Relaxed structures: R3m NiS(11-20) on Fm-3m Al(110)

6 cells of NiS(11-20) on 9 of Al(110), with [0001] along [3-3-2]; the film is strained by −0.1% and −1.5% in the plane and +0.7% along its normal. The learned potential PET-MAD placed the film on the substrate, for up to three pairs of terminations. DFT then relaxed up to 6 Å on each side of the interface, with the rest of the substrate held and the rest of the film rigid, and the same atoms of each slab alone.

The interface (81 Al, 54 Ni and 54 S atoms), relaxed in r2SCAN+rVV10:
189
Lattice="8.4381 3.9777 0 -8.4381 7.9555 0 0 0 40.32" pbc="T T F"
Al 0 0.001 7.258
Al -2.813 3.978 7.258
Al 0 3.978 7.258
Al 2.812 3.978 7.258
Al 5.625 3.978 7.258
Al -5.626 7.956 7.258
Al -2.813 7.956 7.258
Al 0 7.956 7.258
Al 2.812 7.956 7.258
Al -1.407 1.988 8.577
Al 1.405 1.988 8.577
Al 4.218 1.988 8.577
Al -4.22 5.965 8.577
Al -1.407 5.965 8.577
Al 1.405 5.965 8.577
Al 4.218 5.965 8.577
Al -1.407 9.943 8.577
Al 1.405 9.943 8.577
Al -2.812 3.976 10.05
Al 0.001 3.976 10.05
Al 2.814 3.976 10.05
Al 5.627 3.976 10.05
Al -8.437 7.954 10.05
Al -5.624 7.954 10.05
Al -2.812 7.954 10.05
Al 0.001 7.954 10.05
Al 2.814 7.954 10.05
Al -1.405 1.987 11.419
Al 1.407 1.987 11.419
Al -4.218 5.965 11.419
Al -1.405 5.965 11.419
Al 1.407 5.965 11.419
Al 4.22 5.965 11.419
Al -4.218 9.943 11.419
Al -1.405 9.943 11.419
Al 1.407 9.943 11.419
Al 0 0 12.86
Al -2.813 3.978 12.86
Al 0 3.978 12.86
Al 2.813 3.978 12.86
Al 5.625 3.978 12.86
Al -5.625 7.956 12.86
Al -2.813 7.956 12.86
Al 0 7.956 12.86
Al 2.813 7.955 12.86
Al -4.196 9.92 14.193
Al 1.407 1.924 14.318
Al -1.371 1.991 14.3
Al -4.218 5.952 14.322
Al -1.396 5.951 14.277
Al 1.392 5.977 14.286
Al 4.216 5.994 14.253
Al -1.388 9.968 14.373
Al 1.388 9.992 14.358
Al 2.841 3.972 15.599
Al -0.02 3.91 15.745
Al 5.745 4.017 15.677
Al -2.805 7.928 15.709
Al 0.028 7.941 15.744
Al -2.834 3.925 15.752
Al -5.609 7.987 15.755
Al 2.809 7.995 15.752
Al 0 0.011 15.994
Al 4.376 2.094 16.813
Al -1.426 5.897 17.001
Al 1.435 5.919 17.004
Al 4.193 5.865 16.991
Al 1.538 2.095 17.123
Al -4.228 5.983 17.177
Al -1.504 1.939 17.319
Al 1.449 10.115 17.29
Al -1.298 9.577 17.391
Al -3.148 3.763 18.521
Al 3.002 3.985 18.454
Al 2.493 8.053 18.492
Al 0.182 4.046 18.645
Al -4.938 8.453 18.587
Al -0.042 7.339 18.799
Al 0.107 0.475 18.9
Al 5.738 3.317 18.862
Ni 4.904 5.405 19.29
Ni -5.184 6.274 19.4
Al -2.74 6.58 19.352
Ni -1.188 2.445 19.616
Ni 0.8 9.428 19.568
Ni -1.72 8.657 19.809
S -3.695 9.617 20.118
S -1.901 4.525 20.198
S 0.833 5.648 20.222
S 3.621 7.029 20.155
S -6.48 8.042 20.164
S -0.864 10.786 20.226
Ni 2.882 5.029 20.625
S 5.091 4.643 21.53
S -0.489 1.927 21.641
S -4.564 5.978 21.628
S 1.097 8.652 21.683
S 2.356 3.273 21.76
S -1.761 7.468 21.751
Ni 1.671 1.169 22.09
Ni 4.474 2.542 22.143
Ni 7.351 3.848 22.151
Ni -2.453 5.271 22.16
Ni 0.326 6.59 22.166
Ni 3.198 7.899 22.15
Ni 0.7 3.126 23.294
S -3.342 3.603 23.334
Ni 3.493 4.457 23.342
S -0.546 4.931 23.336
Ni 6.315 5.776 23.273
Ni -3.466 7.16 23.324
S -4.807 8.876 23.339
Ni 2.173 9.793 23.337
S 2.261 6.263 23.368
S -7.609 7.55 23.391
Ni -0.612 8.502 23.378
S -2.002 10.227 23.357
Ni 1.68 1.247 24.603
Ni 4.483 2.569 24.611
Ni 7.284 3.904 24.604
Ni -2.513 5.238 24.611
Ni 0.296 6.564 24.63
Ni 3.125 7.887 24.617
S -0.373 2.061 24.925
S 5.239 4.732 24.91
S -4.571 6.061 24.923
S -1.754 7.38 24.947
S 2.441 3.368 24.963
S 1.066 8.705 24.95
S -2.463 4.061 26.5
S 0.35 5.387 26.5
S 3.162 6.713 26.5
S -6.682 8.039 26.5
S -3.87 9.365 26.5
S -1.057 10.691 26.5
Ni -0.414 3.234 26.85
Ni 2.398 4.56 26.85
Ni 5.211 5.886 26.85
Ni -4.633 7.212 26.85
Ni -1.821 8.538 26.85
Ni 0.992 9.864 26.85
S -1.288 1.603 28.106
S 1.525 2.929 28.106
S 4.338 4.255 28.106
Ni -1.338 5.157 28.106
S -5.507 5.581 28.106
Ni 1.474 6.483 28.106
S -2.694 6.907 28.106
Ni 4.287 7.809 28.106
S 0.119 8.232 28.106
Ni -5.557 9.135 28.106
Ni -2.745 10.461 28.106
Ni 0.068 11.787 28.106
Ni -0.396 3.245 29.344
Ni 2.417 4.57 29.344
Ni 5.23 5.896 29.344
Ni -4.615 7.222 29.344
Ni -1.802 8.548 29.344
Ni 1.011 9.874 29.344
S -2.54 4.055 29.686
S 0.272 5.381 29.686
S 3.085 6.707 29.686
S -6.759 8.033 29.686
S -3.947 9.359 29.686
S -1.134 10.684 29.686
S -0.04 2.393 31.367
S 2.773 3.719 31.367
S 5.586 5.045 31.367
S -4.259 6.37 31.367
S -1.446 7.696 31.367
S 1.367 9.022 31.367
Ni 1.21 0.726 31.712
Ni 4.023 2.052 31.712
Ni 6.836 3.378 31.712
Ni -3.009 4.704 31.712
Ni -0.196 6.03 31.712
Ni 2.617 7.356 31.712
Ni -1.923 2.692 32.364
Ni 0.889 4.018 32.364
Ni 3.702 5.344 32.364
Ni -6.142 6.67 32.364
Ni -3.33 7.996 32.364
Ni -0.517 9.322 32.364
S -1.166 4.648 33.123
S 1.647 5.974 33.123
S 4.46 7.3 33.123
S -5.385 8.625 33.123
S -2.572 9.951 33.123
S 0.241 11.277 33.123

The strained slab of R3m NiS(11-20) alone (54 Ni and 54 S atoms), relaxed in r2SCAN+rVV10:
108
Lattice="8.4381 3.9777 0 -8.4381 7.9555 0 0 0 26.88" pbc="T T F"
S -1.849 4.465 6.905
S 0.963 5.791 6.905
S 3.776 7.117 6.905
S -6.069 8.443 6.905
S -3.256 9.769 6.905
S -0.443 11.095 6.905
Ni -2.733 2.765 7.827
Ni 0.08 4.091 7.827
Ni 2.893 5.416 7.826
Ni -6.952 6.742 7.826
Ni -4.139 8.069 7.827
Ni -1.326 9.395 7.827
S -0.595 2.073 8.537
S 2.218 3.398 8.537
S 5.03 4.724 8.537
S -4.815 6.05 8.537
S -2.002 7.376 8.537
S 0.811 8.702 8.537
Ni 1.895 1.232 8.949
Ni 4.707 2.558 8.949
Ni 7.521 3.884 8.949
Ni -2.323 5.21 8.949
Ni 0.489 6.536 8.949
Ni 3.301 7.862 8.949
S -3.253 3.62 10.139
S -0.44 4.946 10.139
S 2.372 6.272 10.139
S -7.472 7.597 10.14
S -4.66 8.923 10.139
S -1.847 10.249 10.139
Ni 0.743 3.113 10.226
Ni 3.555 4.439 10.226
Ni 6.368 5.764 10.226
Ni -3.477 7.09 10.226
Ni -0.664 8.416 10.226
Ni 2.149 9.742 10.226
Ni 1.727 1.228 11.445
Ni 4.54 2.554 11.445
Ni 7.353 3.88 11.445
Ni -2.492 5.206 11.445
Ni 0.321 6.532 11.445
Ni 3.133 7.857 11.445
S -0.35 2.052 11.785
S 2.463 3.378 11.785
S 5.276 4.704 11.785
S -4.569 6.029 11.785
S -1.756 7.355 11.785
S 1.056 8.681 11.785
S -2.448 4.047 13.34
S 0.364 5.373 13.34
S 3.177 6.699 13.34
S -6.667 8.025 13.34
S -3.855 9.351 13.34
S -1.042 10.677 13.34
Ni -0.399 3.22 13.69
Ni 2.413 4.546 13.69
Ni 5.226 5.872 13.69
Ni -4.618 7.198 13.69
Ni -1.806 8.524 13.69
Ni 1.007 9.85 13.69
S -1.273 1.589 14.945
S 1.54 2.915 14.945
S 4.353 4.241 14.945
Ni -1.323 5.144 14.946
S -5.492 5.567 14.945
Ni 1.489 6.47 14.946
S -2.679 6.893 14.945
Ni 4.302 7.796 14.946
S 0.134 8.219 14.945
Ni -5.542 9.122 14.946
Ni -2.73 10.448 14.946
Ni 0.083 11.774 14.946
Ni -0.381 3.231 16.184
Ni 2.432 4.557 16.184
Ni 5.244 5.883 16.184
Ni -4.6 7.209 16.184
Ni -1.787 8.535 16.184
Ni 1.025 9.861 16.184
S -2.526 4.041 16.526
S 0.287 5.367 16.526
S 3.1 6.693 16.526
S -6.745 8.019 16.526
S -3.932 9.345 16.526
S -1.119 10.671 16.526
S -0.025 2.379 18.206
S 2.788 3.705 18.206
S 5.601 5.031 18.206
S -4.244 6.357 18.206
S -1.431 7.683 18.206
S 1.382 9.009 18.206
Ni 1.225 0.713 18.551
Ni 4.038 2.039 18.551
Ni 6.851 3.365 18.551
Ni -2.994 4.691 18.551
Ni -0.181 6.017 18.551
Ni 2.631 7.342 18.551
Ni -1.908 2.679 19.203
Ni 0.904 4.005 19.203
Ni 3.717 5.33 19.203
Ni -6.127 6.656 19.203
Ni -3.315 7.982 19.203
Ni -0.502 9.308 19.203
S -1.151 4.634 19.963
S 1.662 5.96 19.963
S 4.475 7.286 19.963
S -5.37 8.612 19.963
S -2.557 9.938 19.963
S 0.256 11.264 19.963

The interface (81 Al, 54 Ni and 54 S atoms), relaxed in r2SCAN+rVV10:
189
Lattice="8.4381 3.9777 0 -8.4381 7.9555 0 0 0 40.32" pbc="T T F"
Al 0 0.001 7.319
Al -2.813 3.978 7.319
Al 0 3.978 7.319
Al 2.812 3.978 7.319
Al 5.625 3.978 7.319
Al -5.626 7.956 7.319
Al -2.813 7.956 7.319
Al 0 7.956 7.319
Al 2.812 7.956 7.319
Al -1.407 1.988 8.638
Al 1.405 1.988 8.638
Al 4.218 1.988 8.638
Al -4.22 5.965 8.638
Al -1.407 5.965 8.638
Al 1.405 5.965 8.638
Al 4.218 5.965 8.638
Al -1.407 9.943 8.638
Al 1.405 9.943 8.638
Al -2.812 3.976 10.111
Al 0.001 3.976 10.111
Al 2.814 3.976 10.111
Al 5.627 3.976 10.111
Al -8.437 7.954 10.111
Al -5.624 7.954 10.111
Al -2.812 7.954 10.111
Al 0.001 7.954 10.111
Al 2.814 7.954 10.111
Al -1.405 1.987 11.481
Al 1.407 1.987 11.481
Al -4.218 5.965 11.481
Al -1.405 5.965 11.481
Al 1.407 5.965 11.481
Al 4.22 5.965 11.481
Al -4.218 9.943 11.481
Al -1.405 9.943 11.481
Al 1.407 9.943 11.481
Al 0 0 12.921
Al -2.813 3.978 12.921
Al 0 3.978 12.921
Al 2.813 3.978 12.921
Al 5.625 3.978 12.921
Al -5.625 7.956 12.921
Al -2.813 7.956 12.921
Al 0 7.956 12.921
Al 2.813 7.955 12.921
Al -1.394 5.992 14.296
Al 1.43 5.972 14.324
Al 4.222 5.97 14.341
Al 1.423 1.925 14.37
Al -1.409 1.964 14.361
Al -4.24 6.008 14.357
Al -4.207 9.9 14.359
Al -1.388 9.948 14.404
Al 1.404 10.004 14.419
Al -2.822 4.006 15.732
Al -0.009 3.967 15.652
Al 2.854 3.889 15.775
Al 5.672 3.948 15.756
Al -2.828 7.971 15.817
Al 0.027 8.007 15.764
Al 2.818 8.004 15.795
Al 0.004 11.867 15.928
Al -5.657 7.931 15.983
Al 1.513 5.854 17.032
Al -1.416 6.024 17.047
Al 4.29 5.931 17.07
Al -4.141 9.909 17.141
Al 1.275 2.021 17.173
Al -4.208 5.997 17.232
Al -1.442 2.022 17.269
Al -1.381 9.875 17.325
Al 1.503 9.866 17.489
Al -0.042 4.127 18.332
Al 0.192 7.691 18.437
Al -2.797 4.128 18.528
Al 2.772 3.696 18.642
Al 5.582 3.921 18.551
Al 8.322 4.061 18.723
Al 3.022 7.512 18.729
Al -5.797 8.564 18.889
Ni -4.356 5.732 19.628
Ni 0.87 2.263 19.654
Al -2.088 6.646 19.671
Ni 1.667 8.94 19.822
S -3.97 8.037 20.082
S -7.043 7.018 20.233
Ni 6.853 5.133 20.291
S 2.813 5.633 20.281
S -1.466 9.654 20.377
S -2.801 2.93 20.465
Ni 4.231 3.998 20.508
S 0.048 4.223 20.562
Ni -0.317 7.889 20.672
Ni 3.633 7.34 21.445
Ni -1.942 4.67 21.457
Ni 0.975 5.96 21.535
Ni -6.199 8.705 21.503
Ni -3.34 9.866 21.516
Ni -0.503 11.296 21.481
S 0.212 1.444 21.749
S 3.151 2.712 21.921
S 5.907 4.032 21.95
S -3.949 5.341 21.863
S 1.627 8.079 21.867
S -1.049 6.557 22.115
S 3.747 6.059 23.438
S -6.091 7.404 23.408
S -3.248 8.66 23.411
S -0.448 10.052 23.445
S -1.882 3.389 23.474
S 0.986 4.689 23.462
Ni 0.182 2.574 23.763
Ni 3.037 3.888 23.814
Ni 5.818 5.242 23.818
Ni -4.031 6.549 23.766
Ni 1.608 9.229 23.786
Ni -1.2 7.885 23.851
S -0.657 0.957 25.037
S 2.151 2.263 25.049
S -4.892 4.937 25.043
Ni -4.944 8.463 25.042
Ni -2.148 9.801 25.046
Ni 0.681 11.132 25.049
S 4.961 3.598 25.065
Ni -0.728 4.488 25.064
Ni 2.083 5.816 25.053
S -2.09 6.242 25.09
Ni 4.883 7.155 25.058
S 0.75 7.585 25.063
Ni 0.194 2.58 26.312
Ni 3.007 3.906 26.312
Ni 5.819 5.232 26.312
Ni -4.025 6.558 26.312
Ni -1.212 7.883 26.312
Ni 1.6 9.209 26.312
S -1.854 3.407 26.66
S 0.959 4.733 26.66
S 3.772 6.059 26.66
S -6.073 7.385 26.66
S -3.26 8.711 26.66
S -0.447 10.037 26.66
S 0.255 1.418 28.22
S 3.068 2.744 28.22
S 5.88 4.07 28.22
S -3.964 5.396 28.22
S -1.151 6.722 28.22
S 1.661 8.048 28.22
Ni -1.892 4.594 28.571
Ni 0.921 5.92 28.571
Ni 3.733 7.246 28.571
Ni -6.111 8.572 28.571
Ni -3.298 9.898 28.571
Ni -0.486 11.224 28.571
Ni 1.315 2.473 29.831
S -2.721 2.974 29.792
Ni 4.128 3.799 29.831
S 0.092 4.3 29.792
Ni 6.94 5.125 29.831
S 2.905 5.625 29.792
Ni -2.904 6.451 29.831
S -6.94 6.951 29.792
Ni -0.092 7.777 29.831
S -4.127 8.277 29.792
Ni 2.721 9.102 29.831
S -1.314 9.603 29.792
Ni -1.772 4.535 31.089
Ni 1.04 5.861 31.089
Ni 3.853 7.187 31.089
Ni -5.992 8.513 31.089
Ni -3.179 9.839 31.089
Ni -0.366 11.165 31.089
S 0.036 1.373 31.491
S 2.849 2.699 31.491
S 5.662 4.025 31.491
S -4.183 5.351 31.491
S -1.37 6.677 31.491
S 1.443 8.003 31.491
Ni -1.987 1.898 32.413
Ni 0.825 3.224 32.413
Ni 3.638 4.549 32.413
Ni -6.206 5.875 32.413
Ni -3.394 7.201 32.413
Ni -0.581 8.527 32.413
S -1.166 3.732 33.076
S 1.647 5.058 33.076
S 4.46 6.384 33.076
S -5.385 7.71 33.076
S -2.572 9.035 33.076
S 0.24 10.361 33.076

The strained slab of R3m NiS(11-20) alone (54 Ni and 54 S atoms), relaxed in r2SCAN+rVV10:
108
Lattice="8.4381 3.9777 0 -8.4381 7.9555 0 0 0 26.88" pbc="T T F"
S 0.716 10.322 6.932
S -3.008 2.972 7.026
S -0.189 4.287 7.022
S 2.621 5.621 7.032
S -4.973 7.786 7.042
S -2.129 9.114 7.039
Ni -5.738 5.71 7.654
Ni -2.982 7.047 7.684
Ni -0.161 8.346 7.662
Ni -1.066 2.36 7.892
Ni 1.753 3.686 7.907
Ni 4.567 5.007 7.902
Ni -1.989 4.679 8.318
Ni 0.822 6 8.334
Ni 3.626 7.319 8.329
Ni -6.767 7.798 8.3
Ni -3.874 9.188 8.331
Ni -0.966 10.536 8.307
S 0.868 1.836 8.615
S 3.687 3.169 8.633
S 6.507 4.492 8.62
S -3.936 5.381 8.847
S -1.136 6.713 8.837
S 1.68 8.046 8.829
S -1.765 3.441 10.289
S 1.045 4.77 10.288
S 3.86 6.094 10.289
S -6.283 7.244 10.349
S -3.464 8.584 10.357
S -0.64 9.903 10.352
Ni 0.334 2.644 10.671
Ni 3.143 3.975 10.677
Ni 5.963 5.297 10.672
Ni -4.116 6.488 10.747
Ni -1.306 7.812 10.746
Ni 1.509 9.131 10.749
S -0.598 0.976 11.874
S 2.212 2.303 11.873
S 5.027 3.629 11.872
Ni -5.045 8.426 11.916
Ni -2.233 9.751 11.916
Ni 0.585 11.075 11.923
Ni -0.714 4.488 11.957
S -4.919 4.877 12.006
Ni 2.1 5.816 11.959
S -2.107 6.204 12.004
Ni 4.914 7.14 11.958
S 0.706 7.527 12.007
Ni 0.185 2.554 13.21
Ni 2.998 3.88 13.21
Ni 5.81 5.206 13.21
Ni -4.034 6.532 13.21
Ni -1.221 7.858 13.21
Ni 1.591 9.184 13.21
S -1.863 3.382 13.558
S 0.95 4.708 13.558
S 3.763 6.034 13.558
S -6.082 7.36 13.558
S -3.269 8.685 13.558
S -0.456 10.011 13.558
S 0.246 1.393 15.117
S 3.059 2.719 15.117
S 5.871 4.045 15.117
S -3.973 5.37 15.117
S -1.16 6.696 15.117
S 1.652 8.022 15.117
Ni -1.901 4.569 15.469
Ni 0.912 5.895 15.469
Ni 3.724 7.221 15.469
Ni -6.12 8.546 15.469
Ni -3.307 9.873 15.469
Ni -0.495 11.198 15.469
Ni 1.306 2.447 16.728
S -2.73 2.948 16.69
Ni 4.119 3.773 16.728
S 0.083 4.274 16.69
Ni 6.931 5.099 16.728
S 2.896 5.6 16.69
Ni -2.913 6.425 16.728
S -6.949 6.926 16.69
Ni -0.1 7.751 16.728
S -4.136 8.252 16.69
Ni 2.712 9.077 16.728
S -1.323 9.578 16.69
Ni -1.782 4.51 17.987
Ni 1.031 5.836 17.987
Ni 3.844 7.162 17.987
Ni -6 8.488 17.987
Ni -3.188 9.814 17.987
Ni -0.375 11.139 17.987
S 0.027 1.347 18.389
S 2.84 2.673 18.389
S 5.653 3.999 18.389
S -4.192 5.325 18.389
S -1.379 6.651 18.389
S 1.434 7.977 18.389
Ni 0.816 3.198 19.31
Ni 3.629 4.524 19.31
Ni 6.442 5.85 19.31
Ni -3.403 7.176 19.31
Ni -0.59 8.502 19.31
Ni 2.223 9.827 19.31
S -1.175 3.706 19.974
S 1.638 5.032 19.974
S 4.451 6.358 19.974
S -5.394 7.684 19.974
S -2.581 9.01 19.974
S 0.231 10.336 19.974

The interface (81 Al, 54 Ni and 54 S atoms), relaxed in r2SCAN+rVV10:
189
Lattice="8.4381 3.9777 0 -8.4381 7.9555 0 0 0 40.32" pbc="T T F"
Al 0 0.001 7.175
Al -2.813 3.978 7.175
Al 0 3.978 7.175
Al 2.812 3.978 7.175
Al 5.625 3.978 7.175
Al -5.626 7.956 7.175
Al -2.813 7.956 7.175
Al 0 7.956 7.175
Al 2.812 7.956 7.175
Al -1.407 1.988 8.494
Al 1.405 1.988 8.494
Al 4.218 1.988 8.494
Al -4.22 5.965 8.494
Al -1.407 5.965 8.494
Al 1.405 5.965 8.494
Al 4.218 5.965 8.494
Al -1.407 9.943 8.494
Al 1.405 9.943 8.494
Al -2.812 3.976 9.966
Al 0.001 3.976 9.966
Al 2.814 3.976 9.966
Al 5.627 3.976 9.966
Al -8.437 7.954 9.966
Al -5.624 7.954 9.966
Al -2.812 7.954 9.966
Al 0.001 7.954 9.966
Al 2.814 7.954 9.966
Al -1.405 1.987 11.336
Al 1.407 1.987 11.336
Al -4.218 5.965 11.336
Al -1.405 5.965 11.336
Al 1.407 5.965 11.336
Al 4.22 5.965 11.336
Al -4.218 9.943 11.336
Al -1.405 9.943 11.336
Al 1.407 9.943 11.336
Al 0 0 12.777
Al -2.813 3.978 12.777
Al 0 3.978 12.777
Al 2.813 3.978 12.777
Al 5.625 3.978 12.777
Al -5.625 7.956 12.777
Al -2.813 7.956 12.777
Al 0 7.956 12.777
Al 2.813 7.955 12.777
Al -1.437 2.002 14.21
Al 1.407 1.973 14.183
Al -4.241 5.957 14.244
Al 1.396 5.985 14.227
Al 4.201 5.979 14.237
Al -4.207 9.916 14.196
Al -1.396 9.913 14.226
Al 1.409 9.922 14.227
Al -1.44 5.986 14.254
Al -0.043 4 15.531
Al 2.796 3.972 15.596
Al 5.633 3.97 15.585
Al -2.832 7.931 15.642
Al 0.01 11.921 15.613
Al -2.87 4.002 15.69
Al -5.622 7.913 15.695
Al -0.022 7.925 15.726
Al 2.792 7.953 15.657
Al 1.315 1.95 16.94
Al -4.172 9.953 16.948
Al -1.437 1.966 17.02
Al 1.397 9.917 17.036
Al 1.377 5.93 17.061
Al 4.211 5.933 17.057
Al -1.316 9.981 17.051
Al -4.317 5.984 17.226
Al -1.515 5.982 17.193
Al -0.105 3.998 18.221
Al 2.853 3.815 18.372
Al 5.749 3.932 18.389
Al -2.811 8.077 18.369
Al 2.791 7.853 18.49
Al -2.936 3.892 18.625
Al -8.316 7.928 18.629
Al -0.02 7.76 18.738
Al -5.79 9.063 19.03
S -4.554 7.175 19.487
S -1.683 9.019 20.107
S 5.901 6.235 20.34
S 0.252 3.513 20.386
S 3.05 5.005 20.357
Ni -4.446 5.082 20.403
S 1.159 10.368 20.365
Ni 1.576 8.247 20.458
Ni -1.619 6.883 20.638
Ni -0.46 1.419 20.685
Ni 2.415 2.814 20.672
Ni 5.173 4.171 20.702
S 0.412 6.632 21.348
S -2.564 5.239 21.606
S 1.494 1.151 21.805
S 4.307 2.471 21.809
S 7.065 3.793 21.931
Ni 1.445 4.744 21.906
Ni -5.802 7.27 21.855
Ni -1.403 3.397 21.957
Ni 4.29 6.042 22.01
S 3.09 7.831 21.987
Ni -2.822 8.714 21.999
Ni -0.209 9.916 21.983
Ni 0.949 8.022 23.029
Ni -4.607 5.529 23.107
Ni -0.469 1.464 23.182
Ni 2.293 2.772 23.159
Ni 5.131 4.077 23.191
Ni -2.171 6.72 23.212
S -4.125 7.677 23.342
S 0.278 3.674 23.476
S 3.106 4.907 23.511
S 5.937 6.261 23.528
S -1.124 8.712 23.539
S 1.676 10.122 23.503
S 5.178 2.886 25.046
S 7.99 4.228 25.045
S -1.9 5.565 25.046
S 0.953 6.863 24.996
S 3.764 8.241 25.046
S 2.339 1.589 25.05
Ni -2.631 3.407 25.396
Ni 0.182 4.732 25.396
Ni 2.994 6.058 25.396
Ni -6.85 7.384 25.396
Ni -4.037 8.71 25.396
Ni -1.225 10.036 25.396
Ni 0.664 1.352 26.652
Ni 3.477 2.678 26.652
S -0.692 3.102 26.651
Ni 6.289 4.004 26.652
S 2.121 4.427 26.651
Ni -3.555 5.33 26.652
S 4.934 5.753 26.651
Ni -0.742 6.656 26.652
S -4.911 7.079 26.651
Ni 2.07 7.982 26.652
S -2.098 8.405 26.651
S 0.715 9.731 26.651
Ni -2.631 3.406 27.909
Ni 0.181 4.732 27.909
Ni 2.994 6.058 27.909
Ni -6.85 7.384 27.909
Ni -4.038 8.71 27.909
Ni -1.225 10.036 27.909
S 2.353 1.582 28.257
S 5.165 2.908 28.257
S 7.978 4.234 28.257
S -1.866 5.56 28.257
S 0.946 6.886 28.257
S 3.759 8.211 28.257
S 0.262 3.614 29.844
S 3.075 4.94 29.844
S 5.888 6.266 29.844
S -3.957 7.592 29.844
S -1.144 8.918 29.844
S 1.669 10.243 29.844
Ni -0.554 1.467 30.063
Ni 2.259 2.793 30.063
Ni 5.072 4.119 30.063
Ni -4.773 5.444 30.063
Ni -1.96 6.77 30.063
Ni 0.853 8.096 30.063
Ni -1.287 3.348 31.403
Ni 1.526 4.674 31.403
Ni 4.339 6 31.403
Ni -5.506 7.326 31.403
Ni -2.693 8.652 31.403
Ni 0.119 9.977 31.403
S 1.992 1.274 31.668
S 4.805 2.6 31.668
S 7.617 3.926 31.668
S -2.227 5.252 31.668
S 0.586 6.577 31.668
S 3.399 7.903 31.668
Ni 0.083 1.667 32.567
Ni 2.896 2.993 32.567
Ni 5.708 4.319 32.567
Ni -4.136 5.645 32.567
Ni -1.323 6.971 32.567
Ni 1.489 8.296 32.567
S -1.935 2.254 33.244
S 0.878 3.58 33.244
S 3.691 4.906 33.244
S -6.154 6.232 33.244
S -3.341 7.558 33.244
S -0.528 8.884 33.244

The strained slab of R3m NiS(11-20) alone (54 Ni and 54 S atoms), relaxed in r2SCAN+rVV10:
108
Lattice="8.4381 3.9777 0 -8.4381 7.9555 0 0 0 26.88" pbc="T T F"
S -2.288 2.23 6.968
S 0.525 3.557 6.967
S 3.336 4.883 6.969
S -6.474 6.212 6.954
S -3.666 7.542 6.96
S -0.851 8.866 6.957
Ni -0.226 1.574 7.528
Ni 2.587 2.901 7.527
Ni 5.398 4.226 7.529
Ni -4.417 5.566 7.529
Ni -1.608 6.893 7.531
Ni 1.206 8.219 7.531
S 1.697 1.203 8.517
S 4.508 2.53 8.524
S 7.321 3.855 8.519
S -2.497 5.192 8.513
S 0.314 6.518 8.512
S 3.129 7.844 8.509
Ni -1.382 3.343 8.739
Ni 1.431 4.669 8.738
Ni 4.244 5.996 8.74
Ni -5.605 7.319 8.739
Ni -2.795 8.646 8.743
Ni 0.016 9.972 8.742
Ni -0.551 1.463 10.025
Ni 2.262 2.788 10.024
Ni 5.075 4.116 10.026
Ni -4.777 5.441 10.027
Ni -1.962 6.768 10.028
Ni 0.849 8.095 10.029
S 0.209 3.58 10.289
S 3.021 4.907 10.289
S 5.835 6.232 10.289
S -4.018 7.553 10.289
S -1.206 8.88 10.29
S 1.606 10.207 10.288
S 2.304 1.57 11.866
S 5.116 2.896 11.867
S 7.929 4.221 11.867
S -1.917 5.548 11.867
S 0.896 6.874 11.867
S 3.708 8.2 11.866
Ni -2.679 3.391 12.216
Ni 0.134 4.717 12.216
Ni 2.946 6.043 12.216
Ni -6.898 7.368 12.216
Ni -4.085 8.694 12.216
Ni -1.273 10.02 12.216
Ni 0.616 1.337 13.472
Ni 3.429 2.662 13.472
S -0.74 3.086 13.471
Ni 6.241 3.988 13.472
S 2.073 4.412 13.471
Ni -3.603 5.314 13.472
S 4.886 5.737 13.471
Ni -0.79 6.64 13.472
S -4.959 7.063 13.471
Ni 2.022 7.966 13.472
S -2.146 8.389 13.471
S 0.666 9.715 13.471
Ni -2.679 3.39 14.728
Ni 0.133 4.716 14.728
Ni 2.946 6.042 14.728
Ni -6.899 7.368 14.728
Ni -4.086 8.694 14.728
Ni -1.273 10.02 14.728
S 2.304 1.566 15.077
S 5.117 2.892 15.077
S 7.93 4.218 15.077
S -1.915 5.544 15.077
S 0.898 6.87 15.077
S 3.711 8.196 15.077
S 0.214 3.598 16.664
S 3.027 4.924 16.664
S 5.84 6.25 16.664
S -4.005 7.576 16.664
S -1.192 8.902 16.664
S 1.621 10.228 16.664
Ni -0.602 1.451 16.882
Ni 2.211 2.777 16.882
Ni 5.024 4.103 16.882
Ni -4.821 5.428 16.882
Ni -2.008 6.754 16.882
Ni 0.804 8.08 16.882
Ni -1.335 3.332 18.222
Ni 1.478 4.658 18.222
Ni 4.29 5.984 18.222
Ni -5.554 7.31 18.222
Ni -2.741 8.636 18.222
Ni 0.071 9.961 18.222
S 1.944 1.258 18.488
S 4.757 2.584 18.488
S 7.569 3.91 18.488
S -2.275 5.236 18.488
S 0.538 6.562 18.488
S 3.35 7.888 18.488
Ni 0.035 1.651 19.387
Ni 2.848 2.977 19.387
Ni 5.66 4.303 19.387
Ni -4.184 5.629 19.387
Ni -1.371 6.955 19.387
Ni 1.441 8.28 19.387
S -1.983 2.238 20.064
S 0.83 3.564 20.064
S 3.643 4.89 20.064
S -6.202 6.216 20.064
S -3.389 7.542 20.064
S -0.576 8.868 20.064
